Relaxed structures from a DFT study of the hcp Ru(0001) / 7.2 N atoms per nm² / CsCl-type RuAl(110) junction

They can include metastable forms and reference structures, such as a clean host or a free molecule. Learned potentials proposed many of the starting structures, and made any amorphous part.

One of the parted halves (N2Ru75), relaxed in r2SCAN with the first 30 atoms held:
77
Lattice="7.231 0 0 2.4955 13.528 0 0 0 33" pbc="T T F"
Ru 4.129 0.6 6.5
Ru 6.705 1.501 6.5
Ru 2.051 2.403 6.5
Ru 4.628 3.305 6.5
Ru 7.204 4.207 6.5
Ru 2.55 5.109 6.5
Ru 5.127 6.011 6.5
Ru 7.704 6.913 6.5
Ru 3.049 7.815 6.5
Ru 5.626 8.716 6.5
Ru 8.203 9.618 6.5
Ru 3.548 10.52 6.5
Ru 6.125 11.422 6.5
Ru 8.702 12.324 6.5
Ru 4.048 13.226 6.5
Ru 7.23 0.002 8.614
Ru 2.576 0.903 8.614
Ru 5.153 1.805 8.614
Ru 7.729 2.707 8.614
Ru 3.075 3.609 8.614
Ru 5.652 4.511 8.614
Ru 8.229 5.413 8.614
Ru 3.574 6.315 8.614
Ru 6.151 7.217 8.614
Ru 8.728 8.118 8.614
Ru 4.073 9.02 8.614
Ru 6.65 9.922 8.614
Ru 9.227 10.824 8.614
Ru 4.573 11.726 8.614
Ru 7.149 12.628 8.614
Ru 4.132 0.597 10.732
Ru 6.7 1.497 10.721
Ru 2.052 2.403 10.726
Ru 4.629 3.305 10.713
Ru 7.211 4.202 10.729
Ru 2.553 5.104 10.731
Ru 5.131 6.012 10.723
Ru 7.708 6.918 10.729
Ru 3.052 7.812 10.712
Ru 5.63 8.722 10.738
Ru 8.202 9.615 10.73
Ru 3.551 10.526 10.73
Ru 6.12 11.422 10.7
Ru 8.698 12.331 10.733
Ru 4.046 13.223 10.714
Ru 2.57 0.91 12.817
Ru 9.226 10.826 12.806
Ru 5.139 1.811 12.867
Ru 0.508 2.708 12.874
Ru 3.08 3.606 12.868
Ru 5.661 4.523 12.853
Ru 8.227 5.411 12.856
Ru 3.581 6.309 12.852
Ru 6.157 7.214 12.859
Ru 1.502 8.115 12.877
Ru 4.068 9.02 12.871
Ru 6.661 9.919 12.871
Ru 4.56 11.723 12.888
Ru 7.15 12.626 12.899
Ru 9.719 13.525 12.883
Ru 4.205 0.595 14.945
Ru 6.613 1.525 14.894
Ru 4.696 3.389 14.886
Ru 7.222 4.189 14.895
Ru 2.554 5.107 14.894
Ru 5.104 6.008 14.889
Ru 7.726 6.912 14.9
Ru 3.084 7.721 14.882
Ru 5.628 8.73 14.901
Ru 6.066 11.347 14.888
Ru 4.033 13.222 14.941
Ru 2.026 2.51 14.951
Ru 8.135 9.527 14.954
Ru 3.619 10.488 14.957
Ru 8.688 12.404 14.958
N 2.585 0.948 15.908
N 9.212 10.806 15.895

One of the parted halves (Al39N5Ru39), relaxed in r2SCAN with the first 32 atoms held:
83
Lattice="7.231 0 0 2.4955 13.528 0 0 0 33" pbc="T T F"
Al 2.146 0.313 23.801
Ru 4.562 1.159 23.801
Al 6.978 2.004 23.801
Ru 2.162 2.85 23.801
Al 4.578 3.695 23.801
Ru 6.994 4.541 23.801
Al 2.178 5.386 23.801
Ru 4.594 6.232 23.801
Al 7.01 7.077 23.801
Ru 2.194 7.923 23.801
Al 4.61 8.768 23.801
Ru 7.026 9.614 23.801
Al 2.21 10.459 23.801
Ru 4.626 11.305 23.801
Al 7.042 12.15 23.801
Ru 9.457 12.996 23.801
Al 5.762 0.313 25.932
Ru 0.946 1.159 25.932
Al 3.362 2.004 25.932
Ru 5.778 2.85 25.932
Al 0.962 3.695 25.932
Ru 3.378 4.541 25.932
Al 5.794 5.386 25.932
Ru 8.209 6.232 25.932
Al 3.394 7.077 25.932
Ru 5.81 7.923 25.932
Al 8.225 8.768 25.932
Ru 3.41 9.614 25.932
Al 5.826 10.459 25.932
Ru 8.241 11.305 25.932
Al 3.426 12.15 25.932
Ru 5.842 12.996 25.932
N 2.562 0.854 16.347
N 6.486 1.419 16.331
N 2.781 6.201 16.397
N 5.141 8.665 16.692
Ru 0.893 1.127 17.211
Ru 3.483 4.701 17.335
Ru 1.171 6.251 17.296
Al 3.869 7.461 17.342
Al 5.47 10.394 17.313
Ru 5.64 12.924 17.321
Al 5.61 0.05 17.382
Al 3.429 2.184 17.4
Ru 5.872 2.819 17.363
Al 5.954 5.371 17.434
Al 1.039 3.75 17.514
Ru 6.837 8.161 17.486
Ru 8 11.068 17.498
Al 3.214 11.961 17.516
N 8.411 9.252 18.138
Ru 2.14 7.986 19.339
Ru 4.554 1.153 19.444
Ru 2.158 2.833 19.491
Ru 7.032 4.53 19.526
Al 2.217 5.393 19.549
Ru 4.605 6.263 19.471
Ru 4.622 11.27 19.528
Ru 9.458 13.001 19.503
Al 2.157 0.295 19.57
Al 6.956 1.996 19.576
Al 4.593 3.708 19.59
Ru 7.005 9.57 19.589
Al 2.225 10.497 19.621
Al 7.032 12.148 19.575
Al 6.981 6.989 19.721
Al 4.584 8.771 19.67
Al 5.758 0.32 21.657
Ru 0.949 1.158 21.662
Al 3.369 2.006 21.657
Ru 5.782 2.847 21.673
Al 0.974 3.686 21.685
Ru 3.383 4.546 21.669
Al 5.797 5.384 21.678
Ru 8.244 6.224 21.689
Al 3.408 7.084 21.665
Ru 5.815 7.927 21.701
Al 8.236 8.761 21.703
Ru 3.388 9.613 21.684
Al 5.802 10.473 21.73
Ru 8.228 11.312 21.687
Al 3.422 12.156 21.684
Ru 5.845 13.008 21.674

One of the parted halves (N4Ru75), relaxed in r2SCAN with the first 30 atoms held:
79
Lattice="7.231 0 0 2.4955 13.528 0 0 0 33" pbc="T T F"
Ru 4.129 0.6 6.5
Ru 6.705 1.501 6.5
Ru 2.051 2.403 6.5
Ru 4.628 3.305 6.5
Ru 7.204 4.207 6.5
Ru 2.55 5.109 6.5
Ru 5.127 6.011 6.5
Ru 7.704 6.913 6.5
Ru 3.049 7.815 6.5
Ru 5.626 8.716 6.5
Ru 8.203 9.618 6.5
Ru 3.548 10.52 6.5
Ru 6.125 11.422 6.5
Ru 8.702 12.324 6.5
Ru 4.048 13.226 6.5
Ru 7.23 0.002 8.614
Ru 2.576 0.903 8.614
Ru 5.153 1.805 8.614
Ru 7.729 2.707 8.614
Ru 3.075 3.609 8.614
Ru 5.652 4.511 8.614
Ru 8.229 5.413 8.614
Ru 3.574 6.315 8.614
Ru 6.151 7.217 8.614
Ru 8.728 8.118 8.614
Ru 4.073 9.02 8.614
Ru 6.65 9.922 8.614
Ru 9.227 10.824 8.614
Ru 4.573 11.726 8.614
Ru 7.149 12.628 8.614
Ru 4.136 0.606 10.731
Ru 6.704 1.501 10.699
Ru 2.049 2.412 10.732
Ru 4.629 3.308 10.713
Ru 7.209 4.207 10.722
Ru 2.55 5.114 10.725
Ru 5.124 6.014 10.726
Ru 7.704 6.919 10.721
Ru 3.051 7.809 10.701
Ru 5.628 8.72 10.735
Ru 8.206 9.621 10.71
Ru 3.553 10.526 10.73
Ru 6.125 11.419 10.699
Ru 8.705 12.33 10.731
Ru 4.048 13.225 10.711
Ru 2.577 0.909 12.807
Ru 5.641 4.527 12.834
Ru 6.142 7.217 12.824
Ru 1.997 10.829 12.813
Ru 5.149 1.805 12.869
Ru 0.504 2.7 12.884
Ru 3.067 3.615 12.875
Ru 8.218 5.416 12.881
Ru 3.599 6.305 12.888
Ru 8.73 8.134 12.872
Ru 4.073 9.024 12.885
Ru 6.662 9.915 12.87
Ru 4.566 11.733 12.871
Ru 7.151 12.633 12.888
Ru 2.502 13.522 12.88
Ru 4.21 0.594 14.948
Ru 6.653 1.439 14.886
Ru 4.604 3.258 14.932
Ru 7.287 4.151 14.943
Ru 2.476 5.131 14.912
Ru 7.804 6.946 14.948
Ru 3.018 7.746 14.888
Ru 5.617 8.826 14.95
Ru 8.194 9.607 14.94
Ru 3.628 10.523 14.949
Ru 6.076 11.364 14.879
Ru 4.037 13.208 14.941
Ru 2.042 2.487 14.954
Ru 5.123 6.018 15.024
Ru 8.688 12.407 14.954
N 2.593 0.928 15.924
N 2.012 10.85 15.932
N 5.681 4.402 15.954
N 6.216 7.339 15.953

One of the parted halves (Al39N3Ru39), relaxed in r2SCAN with the first 32 atoms held:
81
Lattice="7.231 0 0 2.4955 13.528 0 0 0 33" pbc="T T F"
Al 2.146 0.313 23.801
Ru 4.562 1.159 23.801
Al 6.978 2.004 23.801
Ru 2.162 2.85 23.801
Al 4.578 3.695 23.801
Ru 6.994 4.541 23.801
Al 2.178 5.386 23.801
Ru 4.594 6.232 23.801
Al 7.01 7.077 23.801
Ru 2.194 7.923 23.801
Al 4.61 8.768 23.801
Ru 7.026 9.614 23.801
Al 2.21 10.459 23.801
Ru 4.626 11.305 23.801
Al 7.042 12.15 23.801
Ru 9.457 12.996 23.801
Al 5.762 0.313 25.932
Ru 0.946 1.159 25.932
Al 3.362 2.004 25.932
Ru 5.778 2.85 25.932
Al 0.962 3.695 25.932
Ru 3.378 4.541 25.932
Al 5.794 5.386 25.932
Ru 8.209 6.232 25.932
Al 3.394 7.077 25.932
Ru 5.81 7.923 25.932
Al 8.225 8.768 25.932
Ru 3.41 9.614 25.932
Al 5.826 10.459 25.932
Ru 8.241 11.305 25.932
Al 3.426 12.15 25.932
Ru 5.842 12.996 25.932
N 2.702 6.106 16.412
N 5.08 8.646 16.728
Ru 8.333 6.193 17.317
Al 3.805 7.404 17.33
Al 5.469 10.4 17.289
Al 5.689 0.237 17.433
Ru 0.912 1.108 17.418
Al 3.332 1.959 17.418
Ru 5.746 2.787 17.426
Ru 3.424 4.622 17.356
Al 5.893 5.281 17.443
Al 0.946 3.602 17.45
Ru 6.788 8.122 17.495
Ru 8.072 11.096 17.49
Al 3.28 12.126 17.467
Ru 5.752 12.889 17.453
N 8.361 9.265 18.095
Ru 2.116 8.002 19.307
Ru 4.604 6.264 19.45
Al 6.984 1.989 19.538
Ru 2.192 2.864 19.528
Ru 7.045 4.532 19.528
Ru 4.642 11.293 19.524
Al 2.138 0.331 19.551
Ru 4.563 1.162 19.566
Al 4.623 3.696 19.557
Al 2.21 5.395 19.551
Al 4.582 8.777 19.635
Ru 7 9.591 19.566
Al 2.25 10.509 19.603
Al 7.044 12.171 19.569
Ru 9.442 12.986 19.561
Al 6.984 6.988 19.725
Al 5.757 0.31 21.685
Ru 0.945 1.157 21.674
Al 3.361 2.015 21.678
Ru 5.792 2.848 21.677
Al 0.985 3.691 21.678
Ru 3.396 4.553 21.666
Al 5.803 5.383 21.672
Ru 8.246 6.227 21.69
Al 3.405 7.084 21.654
Ru 5.807 7.928 21.692
Al 8.226 8.76 21.69
Ru 3.383 9.609 21.67
Al 5.797 10.469 21.725
Ru 8.221 11.301 21.688
Al 3.418 12.146 21.682
Ru 5.837 13.004 21.686
